Relaxed point defects in Cd3BeO4 (Pmn21)

Each is one defect in a periodic cell, named by the atoms that it adds and removes. Nearby atoms may have rearranged, and its site needn't be the most stable one. Unless it was free, the lattice is the bulk crystal's, which may come from another functional.

Cu in place of one Cd atom (Be8Cd23CuO32, charge +1, atomic moments summing to 1.9 μB), loosely relaxed in r2SCAN:
64
Lattice="6.6661 5.8395 -5.4148 6.6661 -5.8395 -5.4148 -6.6661 5.8395 -5.4148" pbc="T T T"
O 6.718 4.765 -15.211
Be 6.736 4.786 -13.596
O 8.063 4.002 -13.013
O 5.315 4.073 -13.049
O 3.377 6.884 -12.516
Be 9.998 1.011 -10.865
Cd 4.975 3.935 -10.853
Be 3.344 6.856 -10.878
Cd 1.734 9.755 -10.887
Cd 6.68 0.842 -10.816
Cd 0.033 0.86 -10.795
Be 3.379 1.029 -10.778
Cd 1.696 3.908 -10.789
Cd 8.35 3.908 -10.809
O 1.948 7.636 -10.356
O 3.345 -0.533 -10.292
O 4.747 1.819 -10.298
O 8.623 1.797 -10.317
O 3.328 5.292 -10.312
O 1.976 1.807 -10.021
O 6.704 -1.096 -9.787
O -0.046 4.755 -9.81
O 6.657 4.82 -9.788
Be 6.644 -1.036 -8.15
Be -0.043 4.765 -8.202
Be 6.676 4.816 -8.151
Cd 1.637 7.729 -8.159
Cd 9.966 -0.888 -8.132
Cd 3.294 -0.83 -8.107
Cd -1.595 1.903 -8.139
Cu 1.593 1.914 -8.116
Cd 4.994 1.92 -8.113
Cd 8.304 1.891 -8.122
Cd 3.347 4.948 -8.129
Cd -1.638 7.754 -8.136
O 0.226 0.616 -7.707
O 1.396 3.825 -7.749
O 8.081 4.036 -7.657
O 5.236 -1.805 -7.646
O 6.621 0.547 -7.613
O -1.409 4.022 -7.617
O 5.299 4.023 -7.609
O 0.007 6.325 -7.612
O 8.018 -1.8 -7.547
O 3.111 1.201 -7.166
O 3.324 6.867 -7.086
O -3.384 6.986 -7
Cd 4.919 -1.932 -5.456
Be 3.246 1.08 -5.46
Cd 1.697 3.929 -5.521
Cd 0.007 0.87 -5.45
Cd 6.652 0.851 -5.413
Cd -1.694 3.925 -5.41
Cd 4.99 3.953 -5.42
O 3.306 -0.494 -4.953
O 4.672 1.815 -4.961
O 4.731 -4.054 -4.908
O -1.934 1.795 -4.928
O 1.909 1.842 -4.892
O 3.314 5.277 -4.908
Cd 3.335 -0.784 -2.718
Cd -1.643 1.891 -2.728
Cd 1.59 1.945 -2.73
O 0.007 0.542 -2.141

Cu in place of one Cd atom (Be8Cd23CuO32, charge +3), loosely relaxed in r2SCAN:
64
Lattice="6.6661 5.8395 -5.4148 6.6661 -5.8395 -5.4148 -6.6661 5.8395 -5.4148" pbc="T T T"
O 6.953 5.262 -15.073
Be 6.718 4.807 -13.472
O 5.283 4.08 -13.232
O 8.045 3.938 -13.018
O 3.309 6.911 -12.505
Cd 4.946 3.987 -10.998
Be 3.362 0.998 -10.89
Be 3.347 6.894 -10.889
Be 9.979 1.028 -10.814
Cd 8.368 3.852 -10.814
Cd 1.729 9.829 -10.843
Cd 6.614 0.827 -10.68
Cd 1.738 3.868 -10.587
O 1.851 1.658 -10.453
O 4.665 1.879 -10.364
O 8.583 1.751 -10.311
O 3.343 5.329 -10.279
O 1.964 7.71 -10.313
O 3.397 -0.514 -10.22
O 6.622 4.639 -9.788
O -0.011 4.852 -9.741
Cu 1.266 0.988 -8.84
Cd 4.868 2 -8.176
Be 6.697 4.749 -8.163
Be -0.369 4.992 -8.249
Cd 3.3 -0.997 -8.091
Be 6.629 -1.019 -8.121
Cd 9.859 -0.838 -8.115
Cd 8.26 1.914 -8.122
Cd 3.652 5.041 -8.129
Cd 1.655 7.619 -8.124
Cd -1.567 7.751 -8.053
Cd -1.545 1.826 -8.016
O 2.473 2.023 -7.844
O 6.495 0.605 -7.699
O 2.073 3.386 -7.67
O -1.433 4.013 -7.657
O 5.236 -1.775 -7.58
O 8.074 4.042 -7.596
O 0.013 6.297 -7.486
O 7.969 -1.728 -7.396
O 0.176 0.502 -7.423
O 5.42 3.98 -7.4
O -3.291 6.847 -7.103
O 3.413 6.914 -7.048
Cd 6.34 -4.91 -5.766
Cd 6.741 0.86 -5.523
Cd 1.762 3.878 -5.463
Cd -1.666 3.952 -5.46
Cd 4.994 -1.932 -5.393
Cd 0.147 0.843 -5.207
Cd 5.09 3.979 -5.206
O 3.338 -0.499 -5.026
Be 3.382 1.068 -5
O -1.882 1.806 -5.028
O 4.777 1.811 -4.906
O 3.375 5.275 -4.895
O 4.653 -3.999 -4.783
O 2.06 1.834 -4.72
O 0.073 4.667 -4.345
Cd -1.694 2.011 -2.872
Cd 3.274 -0.893 -2.763
Cd 1.641 2.03 -2.526
O -0.032 0.565 -2.428

Cu in place of one Cd atom (Be8Cd23CuO32, charge +2, atomic moments summing to 2.8 μB), loosely relaxed in r2SCAN:
64
Lattice="6.6661 5.8395 -5.4148 6.6661 -5.8395 -5.4148 -6.6661 5.8395 -5.4148" pbc="T T T"
O 6.729 4.755 -15.208
Be 6.744 4.784 -13.594
O 8.078 4.007 -13.013
O 5.323 4.074 -13.049
O 3.376 6.879 -12.516
Be 9.991 1.013 -10.869
Cd 4.985 3.934 -10.854
Be 3.342 6.855 -10.882
Cd 1.74 9.746 -10.89
Cd 6.678 0.844 -10.823
Cd 0.036 0.867 -10.792
Be 3.388 1.039 -10.786
Cd 1.689 3.898 -10.798
Cd 8.358 3.905 -10.813
O 1.946 7.634 -10.354
O 3.353 -0.529 -10.306
O 4.751 1.819 -10.301
O 8.616 1.797 -10.317
O 3.327 5.282 -10.312
O 1.98 1.802 -10.014
O 6.683 -1.101 -9.781
O -0.051 4.744 -9.802
O 6.672 4.818 -9.78
Be -0.052 4.765 -8.191
Cd 1.634 7.733 -8.155
Be 6.642 -1.031 -8.141
Cd 9.971 -0.892 -8.122
Cd 3.303 -0.818 -8.108
Cd -1.6 1.903 -8.142
Cu 1.596 1.919 -8.123
Cd 5.003 1.926 -8.115
Cd 8.304 1.888 -8.115
Be 6.677 4.822 -8.14
Cd 3.334 4.938 -8.124
Cd -1.636 7.756 -8.135
O 0.227 0.627 -7.711
O 1.39 3.824 -7.731
O 8.084 4.038 -7.656
O 5.232 -1.808 -7.647
O 8.017 -1.801 -7.551
O 6.621 0.546 -7.605
O -1.425 4.029 -7.623
O 5.297 4.032 -7.609
O 0.008 6.328 -7.613
O 3.112 1.209 -7.181
O 3.312 6.856 -7.086
O -3.38 6.992 -7.001
Cd 4.92 -1.935 -5.456
Cd 0.009 0.878 -5.46
Be 3.248 1.091 -5.467
Cd 1.693 3.925 -5.514
Cd 6.649 0.85 -5.409
Cd -1.698 3.908 -5.424
Cd 4.996 3.949 -5.424
O 3.309 -0.487 -4.967
O 4.669 1.815 -4.96
O 4.728 -4.055 -4.916
O -1.935 1.788 -4.923
O 1.911 1.839 -4.891
O 3.313 5.275 -4.903
Cd 3.329 -0.773 -2.721
Cd -1.655 1.883 -2.718
Cd 1.593 1.942 -2.73
O 0.006 0.549 -2.137

Cu in place of one Cd atom (Be20Cd59CuO80, atomic moments summing to 1 μB), relaxed in r2SCAN:
160
Lattice="-13.3321 0 0 -6.6661 -5.8395 10.8296 -6.6661 11.6789 5.4148" pbc="T T T"
Be -13.283 -1.048 2.66
Be -6.708 -1.008 2.683
Cd -3.357 -0.873 2.717
Cd -10.073 -0.752 2.746
Cd -14.9 1.862 2.698
Cd -8.402 1.913 2.731
Cd -5.041 1.895 2.706
Be -13.314 4.746 2.651
Be -6.656 4.797 2.678
Cd -3.302 4.948 2.714
Cd -9.995 4.956 2.697
Cu -11.786 1.918 2.792
O -11.891 3.86 3.121
O -13.135 0.568 3.152
O -6.721 0.565 3.228
O -14.685 3.984 3.218
O -8.039 4.024 3.219
O -5.266 4.019 3.21
O -6.653 6.367 3.231
O -13.279 6.298 3.252
O -3.306 1.063 3.74
O -10.23 1.221 3.744
O -16.634 6.879 3.751
O -9.997 6.878 3.757
Cd -11.633 3.916 5.333
Cd -15.034 -1.885 5.431
Cd -11.644 -1.928 5.411
Cd -8.378 -1.894 5.403
Cd -4.967 -1.898 5.41
Cd -13.281 0.876 5.379
Cd -6.668 0.866 5.425
Be -16.653 1.034 5.377
Be -10.07 1.084 5.392
Cd -15.02 3.931 5.41
Cd -4.964 3.949 5.399
Cd -8.377 3.961 5.404
Cd -13.326 6.691 5.442
Cd -6.675 6.712 5.422
Be -16.651 6.864 5.383
Be -10.007 6.872 5.39
Cd -18.281 9.764 5.392
Cd -15.041 9.784 5.415
Cd -11.647 9.785 5.397
Cd -8.372 9.779 5.393
O -10.025 -0.503 5.885
O -18.041 1.823 5.905
O -15.251 1.799 5.896
O -8.639 1.824 5.869
O -16.65 5.302 5.948
O -10.026 5.307 5.944
O -18.04 7.643 5.909
O -15.271 7.656 5.921
O -11.385 7.669 5.924
O -8.623 7.658 5.935
O -10.004 11.142 5.948
O -16.675 -0.522 5.956
O -11.394 1.843 6.019
O -16.672 11.15 5.962
O -6.673 -1.061 6.461
O -13.324 -1.031 6.457
O -13.303 4.755 6.46
O -6.668 4.781 6.464
O -19.989 10.573 6.457
O -13.339 10.625 6.469
Cd -18.401 -3.929 8.108
Cd -14.999 -3.947 8.14
Cd -11.717 -3.95 8.125
Cd -8.298 -3.945 8.124
Be -13.338 -1.029 8.092
Be -6.684 -1.031 8.096
Cd -10.02 -0.846 8.091
Cd -18.375 1.916 8.099
Cd -14.961 1.889 8.09
Cd -8.32 1.916 8.071
Be -20.01 4.814 8.096
Be -13.328 4.811 8.094
Cd -16.659 4.975 8.139
Cd -10.009 5.01 8.135
Cd -18.357 7.722 8.099
Cd -14.984 7.788 8.113
Cd -11.707 7.761 8.113
Cd -8.289 7.8 8.123
Cd -16.694 -0.866 8.155
Cd -11.725 1.937 8.186
O -14.726 -1.818 8.616
O -11.952 -1.822 8.618
O -8.078 -1.811 8.611
O -6.685 0.544 8.623
O -18.622 4.033 8.63
O -14.711 4.014 8.622
O -8.064 4.027 8.627
O -20.016 6.383 8.65
O -13.353 6.391 8.626
O -18.611 9.829 8.635
O -14.781 9.917 8.622
O -11.988 9.882 8.645
O -18.643 -1.816 8.667
O -13.34 0.525 8.672
O -11.948 4.059 8.673
O -21.364 9.93 8.653
O -10.006 -4.781 9.178
O -16.721 -4.741 9.228
O -16.673 1.078 9.16
O -9.99 1.06 9.169
O -16.661 6.901 9.177
O -9.993 6.942 9.178
Be -9.997 -4.81 10.811
Cd -15.031 -1.9 10.812
Cd -11.624 -1.904 10.807
Cd -8.374 -1.924 10.802
Cd -19.998 0.846 10.812
Be -16.675 1.036 10.794
Be -9.99 1.029 10.803
Cd -21.706 3.924 10.821
Cd -18.297 3.941 10.821
Cd -15.023 3.933 10.814
Cd -20.013 6.701 10.844
Cd -13.345 6.707 10.817
Be -16.665 6.874 10.809
Be -9.998 6.893 10.812
Cd -19.95 -4.978 10.892
Cd -13.347 -4.959 10.864
Be -16.7 -4.788 10.871
Cd -18.289 -1.971 10.872
Cd -13.337 0.863 10.858
Cd -11.618 3.952 10.862
O -11.383 -4.023 11.345
O -8.604 -4.041 11.345
O -16.675 -0.532 11.339
O -18.06 1.817 11.33
O -15.29 1.817 11.339
O -11.378 1.818 11.332
O -18.055 7.644 11.35
O -15.285 7.669 11.345
O -11.394 7.662 11.341
O -15.294 -4.01 11.362
O -9.992 -0.537 11.359
O -21.939 1.808 11.352
O -16.657 5.308 11.359
O -9.983 5.331 11.378
O -21.951 7.678 11.357
O -18.063 -4.035 11.527
O -20.011 -1.071 11.863
O -13.328 -1.074 11.876
O -20.005 4.775 11.882
O -13.338 4.799 11.886
Cd -21.579 1.867 13.538
Cd -18.358 1.89 13.52
Cd -14.963 1.89 13.527
Cd -11.67 1.889 13.529
Be -20.009 4.796 13.514
Be -13.333 4.806 13.519
Cd -16.663 4.974 13.546
Cd -23.325 5.008 13.577
O -21.39 4.002 14.048
O -18.618 4.012 14.037
O -14.717 4.012 14.041
O -11.94 4.016 14.032
O -20.022 6.36 14.082
O -13.338 6.361 14.106

K in place of one Cd atom (Be8Cd23KO32, charge +3, atomic moments summing to 1.8 μB), loosely relaxed in r2SCAN:
64
Lattice="6.6661 5.8395 -5.4148 6.6661 -5.8395 -5.4148 -6.6661 5.8395 -5.4148" pbc="T T T"
O 6.697 4.919 -15.263
Be 6.626 4.715 -13.635
O 5.222 3.908 -13.247
O 8.035 3.935 -13.177
O 3.308 6.886 -12.536
Cd 12.605 0.544 -11.246
Cd 5.009 3.858 -11.054
Be 3.77 0.763 -10.975
Cd 8.295 3.856 -10.978
Be 9.953 1.064 -10.85
Be 3.391 6.895 -10.917
Cd 1.699 4.378 -10.849
Cd 1.724 9.744 -10.787
Cd 6.713 0.776 -10.704
O 8.596 1.781 -10.356
O 3.533 5.341 -10.351
O 4.725 1.786 -10.312
O 1.969 7.595 -10.336
O 3.362 -0.523 -10.211
O 6.624 4.566 -9.782
O -0.077 4.881 -9.79
K 1.561 1.319 -9.125
O 2.144 3.726 -8.434
Cd 9.986 -0.815 -8.227
Cd 8.313 1.976 -8.167
Be 6.742 4.686 -8.172
Be -0.235 4.886 -8.221
Cd 3.907 5.207 -8.221
Be 6.684 -1.017 -8.148
Cd 4.915 1.928 -8.095
Cd -1.659 7.595 -8.148
Cd 1.643 7.603 -8.145
Cd 3.355 -0.91 -7.974
Cd -1.554 1.88 -7.991
O 6.663 0.587 -7.713
O -1.5 4.051 -7.68
O 1.146 3.994 -7.589
O 8.102 4.048 -7.557
O 8.081 -1.787 -7.542
O 5.338 -1.742 -7.528
O -0.019 6.313 -7.499
O -0.144 0.313 -7.432
O 5.452 3.946 -7.423
O 3.209 1.071 -7.089
O 3.477 7.009 -7.084
O -3.384 6.862 -6.988
Cd 6.645 0.94 -5.533
Be 3.262 0.958 -5.476
Cd -1.675 3.966 -5.495
Cd 4.942 -1.956 -5.364
Cd 1.798 3.818 -5.373
Cd 0.059 0.746 -5.281
Cd 4.984 3.748 -5.253
O -1.895 1.846 -5.051
O 3.241 -0.614 -5.002
O 3.377 5.277 -5.021
O 4.672 1.661 -4.903
O 1.954 1.751 -4.814
O 4.623 -4.017 -4.744
O 0.052 4.638 -4.359
Cd -1.624 2.142 -2.92
Cd 3.239 -0.837 -2.836
Cd 1.613 1.943 -2.635
O -0.07 0.534 -2.433

K in place of one Cd atom (Be8Cd23KO32, charge +2, atomic moments summing to 0.9 μB), loosely relaxed in r2SCAN:
64
Lattice="6.6661 5.8395 -5.4148 6.6661 -5.8395 -5.4148 -6.6661 5.8395 -5.4148" pbc="T T T"
O 6.691 4.912 -15.256
Be 6.606 4.745 -13.606
O 5.22 3.845 -13.27
O 8.03 3.918 -13.184
O 3.267 6.892 -12.528
Cd 12.613 0.552 -11.212
Cd 5.042 3.887 -11.083
Be 3.758 0.772 -10.966
Cd 8.284 3.872 -10.993
Be 9.946 1.069 -10.862
Cd 1.698 4.38 -10.857
Be 3.379 6.896 -10.926
Cd 1.73 9.736 -10.758
Cd 6.702 0.773 -10.663
O 8.587 1.79 -10.378
O 3.536 5.337 -10.355
O 4.722 1.803 -10.33
O 1.953 7.582 -10.32
O 3.373 -0.523 -10.206
O 6.631 4.586 -9.765
O -0.074 4.897 -9.792
K 1.543 1.31 -9.059
O 2.144 3.75 -8.446
Be 6.694 -1.016 -8.156
Cd 10.037 -0.793 -8.211
Cd 8.318 1.991 -8.182
Be 6.743 4.698 -8.154
Be -0.241 4.873 -8.222
Cd 3.931 5.215 -8.23
Cd 4.891 1.93 -8.098
Cd -1.66 7.543 -8.147
Cd 1.625 7.593 -8.134
Cd 3.353 -0.882 -7.951
Cd -1.555 1.857 -7.985
O 6.665 0.588 -7.762
O -1.514 4.046 -7.693
O 1.139 3.973 -7.601
O 8.1 -1.773 -7.545
O 5.35 -1.746 -7.528
O 8.098 4.054 -7.532
O -0.01 6.277 -7.463
O -0.163 0.321 -7.442
O 5.455 3.95 -7.411
O 3.207 1.092 -7.096
O 3.474 7.003 -7.094
O -3.402 6.846 -6.98
Cd 6.646 0.936 -5.588
Be 3.276 0.966 -5.509
Cd -1.678 3.956 -5.506
Cd 4.943 -1.951 -5.366
Cd 0.094 0.759 -5.36
Cd 1.821 3.808 -5.377
Cd 4.985 3.734 -5.239
O 3.24 -0.615 -5.008
O -1.908 1.846 -5.041
O 3.38 5.281 -5.02
O 4.693 1.643 -4.9
O 4.605 -4.005 -4.753
O 1.978 1.756 -4.784
O 0.06 4.612 -4.37
Cd -1.615 2.141 -2.922
Cd 3.224 -0.842 -2.844
Cd 1.603 1.953 -2.627
O -0.072 0.541 -2.397

K in place of one Cd atom (Be8Cd23KO32, charge +1), loosely relaxed in r2SCAN:
64
Lattice="6.6661 5.8395 -5.4148 6.6661 -5.8395 -5.4148 -6.6661 5.8395 -5.4148" pbc="T T T"
O 6.635 4.962 -15.156
Be 6.573 4.797 -13.518
O 5.213 3.903 -13.141
O 8.021 4.009 -13.098
O 3.189 6.838 -12.443
Be 3.31 1.032 -10.979
O 1.845 1.883 -10.979
Cd 4.942 4.093 -10.97
Cd 8.293 3.88 -10.932
Cd 1.793 4.056 -10.937
Cd 6.626 0.891 -10.782
Be 9.973 1.039 -10.83
Be 3.282 6.945 -10.832
Cd 1.667 9.903 -10.796
O 4.642 1.926 -10.447
O 8.58 1.805 -10.316
O 1.89 7.74 -10.336
O 3.241 -0.363 -10.064
O 3.333 5.395 -10.14
O 6.66 4.644 -9.766
O 0.055 4.767 -9.775
K 1.353 1.693 -8.565
Cd 5.028 1.997 -8.3
Be -0.35 4.959 -8.293
Be 6.622 -1.005 -8.209
Cd 10.007 -0.835 -8.172
Be 6.73 4.764 -8.151
Cd 1.665 7.7 -8.159
Cd 8.251 1.957 -8.12
Cd -1.686 1.803 -7.978
Cd 3.654 4.988 -7.987
Cd -1.569 7.648 -8.039
Cd 3.319 -0.817 -7.917
O 8.026 -1.745 -7.725
O 6.569 0.572 -7.684
O -1.44 3.994 -7.72
O 5.273 -1.767 -7.605
O 8.156 4.085 -7.608
O 0.115 6.231 -7.54
O 5.511 3.947 -7.449
O -0.285 0.326 -7.267
O -3.133 6.525 -7.125
O 3.386 6.944 -7.06
O 2.674 3.116 -7.033
O 3.277 1.73 -6.942
Cd 6.448 -4.998 -5.638
Cd 6.68 0.875 -5.503
Cd -1.894 4.103 -5.528
Cd 5.05 -2.001 -5.439
O 3.363 -0.515 -5.374
Be 3.342 1.156 -5.344
Cd 4.973 3.856 -5.295
Cd 0.037 0.88 -5.203
Cd 1.677 3.823 -5.141
O -1.995 1.944 -5.013
O 3.323 5.301 -4.932
O 4.658 -4.018 -4.785
O 4.773 1.726 -4.795
O 2.009 1.699 -4.612
O -0.112 4.763 -4.441
Cd 3.269 -0.921 -3.101
Cd -1.673 2.017 -2.854
O -0.082 0.549 -2.382
Cd 1.74 1.866 -2.434

K in place of one Cd atom (Be8Cd23KO32, atomic moments summing to 0.9 μB), loosely relaxed in r2SCAN:
64
Lattice="6.6661 5.8395 -5.4148 6.6661 -5.8395 -5.4148 -6.6661 5.8395 -5.4148" pbc="T T T"
O 6.616 4.826 -15.169
Be 6.603 4.792 -13.525
O 8.024 3.996 -13.061
O 5.224 3.963 -13.044
O 3.282 6.92 -12.476
Be 3.344 1.01 -10.949
Be 9.995 1.059 -10.851
O 1.888 1.824 -10.877
Cd 8.389 3.947 -10.89
Cd 1.73 4.018 -10.923
Cd 4.972 3.953 -10.853
Be 3.334 6.895 -10.851
Cd 6.624 0.887 -10.78
Cd 0.027 6.685 -10.847
Cd 1.654 9.776 -10.775
O 3.282 -0.504 -10.274
O 9.995 -0.518 -10.33
O 4.646 1.836 -10.31
O 8.591 1.821 -10.345
O 3.351 5.333 -10.282
O 1.946 7.658 -10.288
O 6.62 -1.052 -9.794
O 6.69 4.706 -9.78
O 0.056 4.767 -9.754
K 1.625 1.94 -8.34
Be 6.667 -1.033 -8.173
Cd 8.281 1.921 -8.162
Be 6.662 4.778 -8.162
Cd -1.602 7.746 -8.192
Cd 3.334 -0.888 -8.086
Cd 10.016 -0.815 -8.144
Cd -1.603 1.849 -8.064
Cd 5.003 1.889 -8.109
Cd -3.338 4.813 -8.114
Be 0.016 4.835 -8.114
Cd 3.377 5.034 -8.084
Cd 1.638 7.717 -8.105
O 8.07 -1.801 -7.699
O 5.309 -1.813 -7.587
O 6.676 0.53 -7.613
O -1.338 3.985 -7.609
O 5.277 4.011 -7.614
O 8.023 4.009 -7.556
O -0.038 6.393 -7.561
O 1.415 4.297 -7.483
O -0.141 0.407 -7.438
O -3.18 6.753 -7.147
O 3.381 6.977 -7.062
O 3.434 0.946 -6.986
Cd 6.558 -5.003 -5.487
Cd 5.005 -1.912 -5.401
Be 3.388 0.987 -5.404
Cd 1.692 3.885 -5.354
Cd 4.947 3.923 -5.427
Cd -1.747 3.956 -5.439
Cd 0.06 0.855 -5.33
O -1.942 1.834 -4.933
O 4.767 1.806 -4.915
O 4.694 -4.01 -4.844
O 3.36 -0.574 -4.832
O 2.011 1.79 -4.807
Cd -1.604 1.943 -2.768
Cd 1.701 1.876 -2.584
O -0.014 0.517 -2.26

K in place of one Cd atom (Be20Cd59KO80, charge -1), relaxed in r2SCAN:
160
Lattice="-13.3321 0 0 -6.6661 -5.8395 10.8296 -6.6661 11.6789 5.4148" pbc="T T T"
Cd -8.299 1.871 2.645
Cd -5.036 1.87 2.641
Be -13.335 -1.136 2.706
Be -6.668 -1.077 2.675
Cd -10.017 -0.89 2.725
Cd -3.32 -0.891 2.727
Cd -14.987 1.901 2.723
Cd -11.68 1.903 2.722
Be -13.331 4.808 2.697
Be -6.665 4.806 2.662
Cd -10.006 4.969 2.705
Cd -3.323 4.968 2.704
O -13.334 0.503 3.132
O -6.667 0.495 3.216
O -14.708 4.032 3.237
O -11.954 4.033 3.236
O -8.049 4.001 3.176
O -5.28 4 3.175
O -13.334 6.388 3.224
O -6.665 6.37 3.242
O -16.663 6.9 3.748
O -10.001 6.902 3.748
O -9.964 1.033 3.764
O -3.374 1.033 3.764
Cd -13.333 0.815 5.325
Cd -8.362 -1.898 5.397
Cd -4.967 -1.9 5.397
Cd -6.666 0.86 5.392
Be -16.683 1.023 5.385
Be -9.986 1.023 5.385
Cd -15.015 3.938 5.422
Cd -11.643 3.936 5.421
Cd -8.344 3.934 5.36
Cd -4.981 3.931 5.359
Cd -13.332 6.735 5.404
Cd -6.665 6.735 5.434
Be -16.665 6.856 5.384
Be -9.999 6.855 5.384
Cd -15.07 9.732 5.416
Cd -11.593 9.732 5.418
Cd -18.28 9.772 5.391
Cd -8.389 9.769 5.389
Cd -15.052 -1.917 5.499
Cd -11.607 -1.918 5.497
O -18.056 1.825 5.924
O -15.267 1.8 5.872
O -11.399 1.799 5.875
O -8.61 1.826 5.919
O -16.674 5.285 5.91
O -9.985 5.284 5.909
O -18.028 7.639 5.912
O -8.635 7.637 5.913
O -16.684 -0.521 5.988
O -9.978 -0.52 5.989
O -15.288 7.625 5.956
O -11.376 7.625 5.957
O -16.655 11.16 5.956
O -10.008 11.163 5.957
O -6.661 4.786 6.446
O -6.664 -1.053 6.466
O -13.33 -1.033 6.49
O -13.328 4.827 6.461
O -13.332 10.509 6.462
O -20.001 10.226 6.563
Cd -18.326 -3.9 8.081
Cd -14.967 -3.937 8.138
Cd -11.701 -3.936 8.143
Cd -8.342 -3.9 8.076
Be -13.332 -1.026 8.119
Be -6.667 -1.026 8.098
Cd -18.373 1.903 8.104
Cd -14.955 1.864 8.055
Cd -11.714 1.864 8.056
Cd -8.298 1.905 8.1
Be -19.998 4.814 8.078
Be -13.332 4.802 8.09
Cd -16.688 4.98 8.091
Cd -9.977 4.985 8.09
Cd -18.38 7.78 8.09
Cd -8.282 7.781 8.091
Cd -16.672 -0.851 8.181
Cd -9.992 -0.85 8.182
Cd -14.945 7.698 8.162
Cd -11.723 7.696 8.161
O -18.623 -1.805 8.641
O -14.718 -1.815 8.637
O -11.945 -1.814 8.638
O -8.042 -1.806 8.641
O -18.622 4.021 8.616
O -14.734 3.995 8.551
O -11.929 3.996 8.551
O -8.044 4.023 8.613
O -19.997 6.374 8.639
O -14.724 9.832 8.627
O -11.945 9.83 8.627
O -13.335 0.527 8.685
O -6.671 0.534 8.658
O -21.401 9.858 8.748
O -18.6 9.856 8.747
O -13.334 6.323 8.75
O -16.679 -4.766 9.192
O -9.985 -4.765 9.192
O -16.659 1.098 9.172
O -10.009 1.1 9.172
O -16.704 6.883 9.155
O -9.962 6.886 9.155
Cd -15.092 3.903 10.722
Cd -11.566 3.903 10.721
Cd -13.338 -5.129 10.771
K -20.007 -5.01 10.794
Be -16.599 -4.751 10.842
Be -10.073 -4.75 10.842
Cd -18.293 -1.899 10.833
Cd -15.025 -1.916 10.844
Cd -11.631 -1.917 10.844
Cd -8.364 -1.897 10.834
Cd -19.998 0.863 10.847
Be -16.657 1.036 10.808
Be -10.009 1.038 10.808
Cd -21.704 3.935 10.795
Cd -18.285 3.933 10.797
Cd -19.996 6.678 10.838
Be -16.677 6.871 10.787
Be -9.988 6.872 10.787
Cd -13.332 0.905 10.866
Cd -13.332 6.603 11.001
O -15.152 -4.051 11.283
O -11.522 -4.053 11.279
O -16.648 -0.518 11.345
O -10.011 -0.516 11.344
O -21.946 1.82 11.329
O -18.051 1.817 11.332
O -15.301 7.662 11.288
O -11.362 7.661 11.292
O -15.298 1.815 11.355
O -11.367 1.816 11.357
O -16.661 5.307 11.354
O -9.998 5.308 11.353
O -21.937 7.631 11.358
O -18.058 7.631 11.361
O -17.785 -3.876 11.47
O -8.893 -3.867 11.474
O -13.328 4.52 11.778
O -19.994 -1.055 11.892
O -13.329 -1.032 11.869
O -19.995 4.729 11.863
Be -13.333 4.787 13.383
Cd -21.64 1.91 13.512
Cd -18.358 1.91 13.516
Cd -14.958 1.926 13.533
Cd -11.705 1.927 13.536
Be -19.999 4.785 13.49
Cd -23.331 4.997 13.542
Cd -16.667 4.997 13.543
O -13.334 6.404 13.586
O -14.715 4.056 14.04
O -11.95 4.057 14.041
O -20 6.35 13.99
O -21.388 4.022 14.055
O -18.609 4.022 14.057

C in place of one O atom (Be8CCd24O31, charge -2), loosely relaxed in r2SCAN:
64
Lattice="6.6661 5.8395 -5.4148 6.6661 -5.8395 -5.4148 -6.6661 5.8395 -5.4148" pbc="T T T"
Be 6.656 4.618 -13.647
Cd 3.4 5.037 -13.496
O 5.272 3.944 -13.007
O 8.045 3.949 -13.005
O 3.262 6.969 -12.465
Cd 6.666 0.826 -10.891
Be 3.348 1.049 -10.88
Be 9.982 1.048 -10.879
Cd 1.682 3.921 -10.873
Cd 1.783 9.754 -10.912
Cd 5.033 3.987 -10.817
Cd 8.295 3.989 -10.816
Cd -0.002 6.727 -10.824
Be 3.319 6.887 -10.838
Cd 0 0.778 -10.419
O 4.765 1.838 -10.378
O 8.566 1.84 -10.376
O 2.029 1.858 -10.364
O 3.326 5.297 -10.353
O 3.357 -0.516 -10.284
O 9.967 -0.517 -10.284
O 1.94 7.639 -10.314
O 6.663 -1.055 -9.799
O -0.003 4.787 -9.792
O -0.005 10.245 -9.839
O 6.663 4.946 -9.72
Be 6.664 -1.04 -8.168
Cd 5.053 1.885 -8.199
Cd 8.277 1.888 -8.198
Be -0.001 4.84 -8.157
Cd 3.338 4.981 -8.169
Cd 3.256 -0.802 -8.08
Cd -1.629 1.971 -8.1
Cd 1.628 1.971 -8.1
Be 6.663 4.853 -8.088
Cd -1.668 7.72 -8.147
Cd 1.668 7.727 -8.146
C 0 0.557 -7.863
O 5.262 -1.804 -7.656
O 8.063 -1.806 -7.655
O 5.277 4.006 -7.664
O 8.052 4.007 -7.664
O 6.666 0.519 -7.6
O -1.406 4.121 -7.586
O 1.406 4.122 -7.589
O 0.001 6.4 -7.648
O -3.34 6.861 -7.088
O 3.338 6.862 -7.086
O 3.404 1.13 -7.05
Cd -0.004 0.891 -5.675
Cd 4.978 -1.92 -5.459
Cd 4.874 3.913 -5.499
Be 3.344 1.048 -5.423
Cd -1.707 3.882 -5.398
Cd 1.699 3.88 -5.402
O 4.636 -3.984 -4.944
O 3.337 -0.543 -4.937
O 4.723 1.799 -4.899
O -1.989 1.805 -4.806
O 1.985 1.805 -4.807
Cd 3.327 -0.862 -2.754
Cd -1.562 1.86 -2.64
Cd 1.559 1.857 -2.642
O -0.002 0.483 -1.907
